Relaxed structures: R-3m Ti5Al2C3(0001) on Fm-3m SrS(100)

16 cells of Ti5Al2C3(0001) on 7 of SrS(100), with [1-210] along [001]; the film is strained by −0.6% and −1.6% in the plane and +0.7% along its normal. The learned potential PET-MAD placed the film on the substrate, for up to three pairs of terminations. DFT then relaxed up to 6 Å on each side of the interface, with the rest of the substrate held and the rest of the film rigid, and the same atoms of each slab alone.

The strained slab of R-3m Ti5Al2C3(0001) alone (32 Al, 48 C and 80 Ti atoms), relaxed in r2SCAN+rVV10:
160
Lattice="4.2603 4.2603 0 -17.041 12.7808 0 0 0 28" pbc="T T F"
Al -0.198 2.444 7.053
Al -3.127 3.243 7.053
Al 1.932 4.574 7.053
Al -0.997 5.373 7.053
Al -3.926 6.172 7.053
Al -6.855 6.97 7.053
Al -9.784 7.769 7.053
Al -1.796 8.302 7.053
Al -4.724 9.101 7.053
Al -7.653 9.899 7.053
Al -10.582 10.698 7.053
Al -13.511 11.497 7.053
Al -8.452 12.828 7.053
Al -11.381 13.627 7.053
Al -14.31 14.426 7.053
Al -12.18 16.556 7.053
Ti 1.041 1.204 9.305
Ti -1.888 2.003 9.305
Ti 3.171 3.334 9.305
Ti 0.242 4.133 9.305
Ti -2.687 4.932 9.305
Ti -5.616 5.731 9.305
Ti -8.545 6.529 9.305
Ti -0.557 7.062 9.305
Ti -3.486 7.861 9.305
Ti -6.415 8.66 9.305
Ti -9.343 9.459 9.305
Ti -12.272 10.257 9.305
Ti -7.213 11.589 9.305
Ti -10.142 12.387 9.305
Ti -13.071 13.186 9.305
Ti -10.941 15.316 9.305
C -0.648 0.763 10.403
C 1.482 2.893 10.403
C -1.447 3.692 10.403
C -4.375 4.491 10.403
C 0.684 5.822 10.403
C -2.245 6.621 10.403
C -5.174 7.42 10.403
C -8.103 8.218 10.403
C -11.032 9.017 10.403
C -3.044 9.55 10.403
C -5.973 10.349 10.403
C -8.902 11.147 10.403
C -11.831 11.946 10.403
C -14.76 12.745 10.403
C -9.701 14.076 10.403
C -12.63 14.875 10.403
Ti -0.204 2.449 11.689
Ti -3.133 3.248 11.689
Ti 1.926 4.579 11.689
Ti -1.003 5.378 11.689
Ti -3.932 6.177 11.689
Ti -6.861 6.976 11.689
Ti -9.79 7.774 11.689
Ti -1.802 8.307 11.689
Ti -4.731 9.106 11.689
Ti -7.66 9.905 11.689
Ti -10.588 10.703 11.689
Ti -13.517 11.502 11.689
Ti -8.458 12.834 11.689
Ti -11.387 13.632 11.689
Ti -14.316 14.431 11.689
Ti -12.186 16.561 11.689
C 1.038 1.206 12.986
C -1.89 2.005 12.986
C 3.169 3.337 12.986
C 0.24 4.135 12.986
C -2.689 4.934 12.986
C -5.618 5.733 12.986
C -8.547 6.532 12.986
C -0.559 7.064 12.986
C -3.488 7.863 12.986
C -6.417 8.662 12.986
C -9.346 9.461 12.986
C -12.275 10.259 12.986
C -7.216 11.591 12.986
C -10.145 12.39 12.986
C -13.074 13.188 12.986
C -10.944 15.319 12.986
Ti -0.65 0.764 14.078
Ti 1.481 2.894 14.078
Ti -1.448 3.692 14.078
Ti -4.377 4.491 14.078
Ti 0.682 5.823 14.078
Ti -2.247 6.621 14.078
Ti -5.176 7.42 14.078
Ti -8.105 8.219 14.078
Ti -11.034 9.018 14.078
Ti -3.046 9.55 14.078
Ti -5.975 10.349 14.078
Ti -8.904 11.148 14.078
Ti -11.833 11.947 14.078
Ti -14.762 12.745 14.078
Ti -9.703 14.077 14.078
Ti -12.632 14.876 14.078
Al -0.206 2.452 16.37
Al -3.135 3.251 16.37
Al 1.924 4.582 16.37
Al -1.005 5.381 16.37
Al -3.934 6.18 16.37
Al -6.863 6.978 16.37
Al -9.792 7.777 16.37
Al -1.804 8.31 16.37
Al -4.733 9.108 16.37
Al -7.662 9.907 16.37
Al -10.591 10.706 16.37
Al -13.52 11.505 16.37
Al -8.461 12.836 16.37
Al -11.389 13.635 16.37
Al -14.318 14.434 16.37
Al -12.188 16.564 16.37
Ti -0.648 0.762 18.636
Ti 1.482 2.893 18.636
Ti -1.447 3.691 18.636
Ti -4.376 4.49 18.636
Ti 0.684 5.822 18.636
Ti -2.245 6.62 18.636
Ti -5.174 7.419 18.636
Ti -8.103 8.218 18.636
Ti -11.032 9.017 18.636
Ti -3.044 9.549 18.636
Ti -5.973 10.348 18.636
Ti -8.902 11.147 18.636
Ti -11.831 11.946 18.636
Ti -14.76 12.744 18.636
Ti -9.701 14.076 18.636
Ti -12.63 14.874 18.636
C 1.039 1.204 19.788
C -1.89 2.003 19.788
C 3.169 3.334 19.788
C 0.24 4.133 19.788
C -2.688 4.932 19.788
C -5.617 5.731 19.788
C -8.546 6.529 19.788
C -0.558 7.062 19.788
C -3.487 7.861 19.788
C -6.416 8.66 19.788
C -9.345 9.459 19.788
C -12.274 10.257 19.788
C -7.215 11.589 19.788
C -10.144 12.387 19.788
C -13.073 13.186 19.788
C -10.943 15.316 19.788
Ti -0.203 2.445 20.954
Ti -3.132 3.244 20.954
Ti 1.927 4.575 20.954
Ti -1.002 5.374 20.954
Ti -3.931 6.173 20.954
Ti -6.86 6.972 20.954
Ti -9.789 7.771 20.954
Ti -1.801 8.303 20.954
Ti -4.73 9.102 20.954
Ti -7.659 9.901 20.954
Ti -10.588 10.7 20.954
Ti -13.516 11.498 20.954
Ti -8.457 12.83 20.954
Ti -11.386 13.629 20.954
Ti -14.315 14.427 20.954
Ti -12.185 16.557 20.954
